Relaxed surfaces of Zr3O3N2 (Cmc21)

Miller indices refer to the conventional cell with roughly a = 4.0 Å, b = 10.6 Å, c = 10.7 Å. A slab's termination, or an adsorbate's site, needn't be the most stable one. Unless it was free, the lattice is the bulk crystal's, which may come from another functional.

A (110) slab (12 N, 18 O and 18 Zr atoms), relaxed in r2SCAN:
48
Lattice="5.6556 0 0 0 10.6705 0 0 0 24.8854" pbc="T T F"
O 1.381 0.101 7.562
N 1.448 3.822 7.578
N 2.012 7.27 7.882
Zr 2.331 2.01 8.095
Zr 2.766 5.334 8.206
Zr 2.747 9.206 8.235
O 3.885 0.491 8.273
O 3.838 3.324 8.631
O 4.76 5.81 8.729
O 4.672 8.732 8.85
Zr 0.008 0.004 9.1
Zr 0.019 3.904 9.164
Zr 0.461 7.32 9.347
N 0.981 1.921 9.606
N 1.536 9.218 9.808
O 1.628 5.398 9.857
O 5.387 0.087 11.239
N 5.524 3.881 11.327
N 0.433 7.248 11.541
Zr 0.891 2.005 11.754
Zr 1.345 9.223 11.932
Zr 1.347 5.337 11.958
O 2.278 0.486 12.277
O 2.341 3.365 12.303
O 3.242 5.821 12.608
O 3.179 8.7 12.583
Zr 4.172 0.002 12.927
Zr 4.174 3.888 12.953
Zr 4.629 7.341 13.132
N 5.087 1.912 13.345
O 0.133 5.422 13.646
N 5.651 9.216 13.558
O 3.892 0.062 15.029
N 3.984 3.883 15.077
N 4.538 7.256 15.279
Zr 5.058 1.985 15.539
Zr 5.5 9.239 15.721
Zr 5.511 5.339 15.786
O 0.847 3.397 16.036
O 0.76 0.475 16.157
O 1.681 8.659 16.254
O 1.635 5.826 16.612
Zr 2.773 3.871 16.65
Zr 2.753 10.669 16.679
Zr 3.188 7.345 16.791
N 3.507 1.934 17.004
O 4.138 5.436 17.324
N 4.072 9.157 17.307

A (100) slab (24 N, 36 O and 36 Zr atoms), relaxed in r2SCAN:
96
Lattice="10.5625 0 0 0 10.6705 0 0 0 25.1176" pbc="T T F"
O 10.113 4.895 7.126
O 0.449 10.23 7.126
N 7.593 1.545 7.467
O 7.493 5.203 7.527
N 2.969 6.88 7.467
O 3.069 10.538 7.527
Zr 9.036 0.002 7.577
Zr 1.572 1.46 7.636
N 2.371 3.4 7.573
Zr 1.526 5.337 7.577
Zr 8.991 6.796 7.636
N 8.191 8.735 7.573
Zr 8.626 3.328 7.674
Zr 1.936 8.664 7.674
O 10.19 1.984 7.797
O 0.372 7.319 7.797
Zr 6.799 1.445 9.448
Zr 6.773 5.33 9.439
Zr 3.763 6.78 9.448
Zr 3.79 10.665 9.439
N 2.149 1.437 9.547
O 4.824 1.958 9.459
Zr 3.267 3.349 9.483
O 4.76 4.852 9.465
O 2.014 5.277 9.534
N 8.413 6.773 9.547
O 5.738 7.293 9.459
Zr 7.295 8.684 9.483
O 5.802 10.187 9.465
O 8.548 10.612 9.534
N 7.842 3.411 9.554
N 2.72 8.746 9.554
N 7.441 1.454 11.528
N 2.488 3.416 11.541
O 10.056 4.843 11.544
O 7.309 5.248 11.525
N 3.121 6.79 11.528
N 8.075 8.752 11.541
O 0.506 10.179 11.544
O 3.254 10.583 11.525
Zr 9.065 -0.001 11.586
Zr 1.501 1.442 11.586
O 10.113 1.964 11.617
Zr 8.561 3.326 11.581
Zr 1.498 5.335 11.586
Zr 9.061 6.777 11.586
O 0.45 7.299 11.617
Zr 2.002 8.662 11.581
Zr 3.784 -0.001 13.531
Zr 6.783 1.442 13.531
O 4.832 1.964 13.501
Zr 3.28 3.326 13.537
Zr 6.779 5.335 13.531
Zr 3.78 6.777 13.531
O 5.731 7.299 13.501
Zr 7.283 8.662 13.537
N 2.16 1.454 13.59
N 7.769 3.416 13.577
O 4.775 4.843 13.574
O 2.028 5.248 13.592
N 8.402 6.79 13.59
N 2.793 8.752 13.577
O 5.787 10.179 13.574
O 8.535 10.583 13.592
N 7.43 1.437 15.57
Zr 8.548 3.349 15.634
N 2.561 3.411 15.564
O 7.295 5.277 15.583
N 3.132 6.773 15.57
Zr 2.014 8.684 15.634
N 8.001 8.746 15.564
O 3.267 10.612 15.583
Zr 1.518 1.445 15.669
O 10.106 1.958 15.658
O 10.041 4.852 15.653
Zr 1.492 5.33 15.678
Zr 9.044 6.78 15.669
O 0.457 7.293 15.658
O 0.521 10.187 15.653
Zr 9.071 10.665 15.678
O 4.909 1.984 17.32
O 5.653 7.319 17.32
Zr 3.345 3.328 17.444
Zr 7.218 8.664 17.444
Zr 3.755 0.002 17.541
Zr 6.853 1.46 17.481
N 7.653 3.4 17.544
Zr 6.808 5.337 17.541
Zr 3.709 6.796 17.481
N 2.91 8.735 17.544
O 2.212 5.203 17.59
O 8.35 10.538 17.59
N 2.312 1.545 17.651
N 8.251 6.88 17.651
O 4.832 4.895 17.991
O 5.731 10.23 17.991

A (010) slab (8 N, 12 O and 12 Zr atoms), relaxed in r2SCAN:
32
Lattice="4.047 0 0 0 10.6705 0 0 0 24.6691" pbc="T T F"
O 0 1.822 7.544
O 0 4.956 7.64
Zr 0 0.198 8.678
Zr 0 6.591 8.719
Zr 0 3.333 8.829
O 2.024 10.62 9.065
N 2.024 6.742 9.269
N 0 8.738 9.411
N 2.024 3.426 9.765
N 0 1.446 10.248
Zr 2.024 8.678 10.231
O 0 5.295 10.398
Zr 2.024 1.528 10.877
Zr 2.024 5.265 10.891
O 2.024 10.186 11.777
O 2.024 7.341 11.86
O 2.024 2.006 12.809
O 2.024 4.851 12.892
Zr 2.024 6.864 13.792
Zr 2.024 10.6 13.778
O 0 10.63 14.271
Zr 2.024 3.343 14.438
N 0 6.781 14.421
N 2.024 8.761 14.904
N 0 3.403 15.259
N 2.024 1.406 15.4
O 2.024 5.285 15.604
Zr 0 8.668 15.84
Zr 0 1.256 15.95
Zr 0 5.534 15.991
O 0 10.291 17.029
O 0 7.157 17.125

A (023) slab (16 N, 24 O and 24 Zr atoms), relaxed in r2SCAN with the first 28 atoms held:
64
Lattice="4.047 0 0 2.0235 19.1019 0 0 0 26.4245" pbc="T T F"
O 4.047 16.826 10.978
O 4.047 8.433 11.269
N 2.024 1.815 11.386
Zr 4.047 14.738 11.4
Zr 2.024 8.923 11.502
Zr 4.047 18.76 11.695
Zr 4.047 2.359 11.765
Zr 2.024 12.223 11.976
O 4.047 0.058 12.06
Zr 4.047 6.328 12.168
N 4.047 12.778 12.337
O 4.047 4.273 12.424
N 2.024 7.019 12.526
O 2.024 10.314 13.024
O 4.047 15.273 13.4
N 4.047 18.526 13.844
O 4.047 2.105 13.928
O 2.024 12.814 14.219
Zr 4.047 0.016 14.35
N 4.047 6.195 14.337
Zr 4.047 13.303 14.452
Zr 4.047 4.039 14.645
Zr 2.024 6.739 14.715
Zr 4.047 16.603 14.926
O 2.024 4.439 15.011
Zr 2.024 10.708 15.118
N 2.024 17.158 15.287
O 2.024 8.653 15.374
O 4.047 6.379 7.599
N 4.047 9.871 8.038
O 2.024 12.547 8.05
O 2.024 3.969 8.333
N 2.024 16.479 8.321
Zr 2.024 10.477 8.467
Zr 4.047 4.706 8.582
Zr 2.024 14.322 8.814
Zr 4.047 7.971 8.889
Zr 4.047 16.983 8.876
O 4.047 14.774 9.183
Zr 2.024 2.004 9.327
O 4.047 19.004 9.33
N 2.024 8.439 9.42
N 4.047 2.57 9.612
O 4.047 5.834 10.162
O 2.024 10.926 10.488
N 2.024 14.166 10.928
N 4.047 11.376 15.509
O 4.047 14.647 15.965
O 4.047 0.617 16.302
N 4.047 3.803 16.73
O 2.024 6.499 17.02
O 4.047 17.115 17.139
Zr 2.024 4.24 17.195
N 2.024 10.598 17.295
Zr 2.024 8.471 17.472
Zr 2.024 17.594 17.503
Zr 4.047 11.202 17.605
Zr 4.047 1.743 17.956
O 4.047 8.819 18.024
Zr 4.047 14.998 17.978
N 2.024 2.54 18.273
N 2.024 15.632 18.341
O 4.047 12.969 18.364
O 2.024 19.064 18.841
